Relaxed crystal structures

KGeCl3 (Pna21), relaxed in r2SCAN+rVV10:
{"group": "Pna2_1", "cell": {"a": 7.82, "b": 7.02, "c": 10.373}, "sites": [["K", "4a", 0.0978, 0.961, 0.25], ["Ge", "4a", 0.0201, 0.4813, 0.0198], ["Cl", "4a", 0.474, 0.1185, 0.2362], ["Cl", "4a", 0.2814, 0.6462, 0.0654], ["Cl", "4a", 0.6626, 0.3014, 0.9549]]}

PbGeO3 (P21/c), relaxed in r2SCAN+rVV10:
{"group": "P2_1/c", "cell": {"a": 6.596, "b": 8.646, "c": 5.775, "beta": 104.73}, "sites": [["Pb", "4e", 0.1375, 0.0969, 0.2931], ["Ge", "4e", 0.3172, 0.7154, 0.4989], ["O", "4e", 0.1105, 0.6512, 0.9376], ["O", "4e", 0.2007, 0.5344, 0.4501], ["O", "4e", 0.5247, 0.2408, 0.7028]]}

CuGeCl3 (R3), relaxed in r2SCAN+rVV10:
{"group": "R3", "cell": {"a": 6.193, "c": 12.264}, "sites": [["Cu", "3a", 0, 0, 0.272], ["Ge", "3a", 0, 0, 0.0828], ["Cl", "9b", 0.3301, 0.0217, -0.0124]]}

AgGeCl3 (R3), relaxed in r2SCAN+rVV10:
{"group": "R3", "cell": {"a": 6.429, "c": 13.192}, "sites": [["Ag", "3a", 0, 0, 0.283], ["Ge", "3a", 0, 0, 0.0933], ["Cl", "9b", 0.328, 0.0485, 0.0082]]}

RbGeBr3 (P21/m), relaxed in r2SCAN+rVV10:
{"group": "P2_1/m", "cell": {"a": 6.068, "b": 7.34, "c": 8.57, "beta": 117.65}, "sites": [["Rb", "2e", 0.3924, 0.25, 0.7091], ["Ge", "2e", 0.0431, 0.25, 0.1082], ["Br", "2e", 0.4706, 0.25, 0.1371], ["Br", "4f", 0.1264, -0.0026, 0.3213]]}
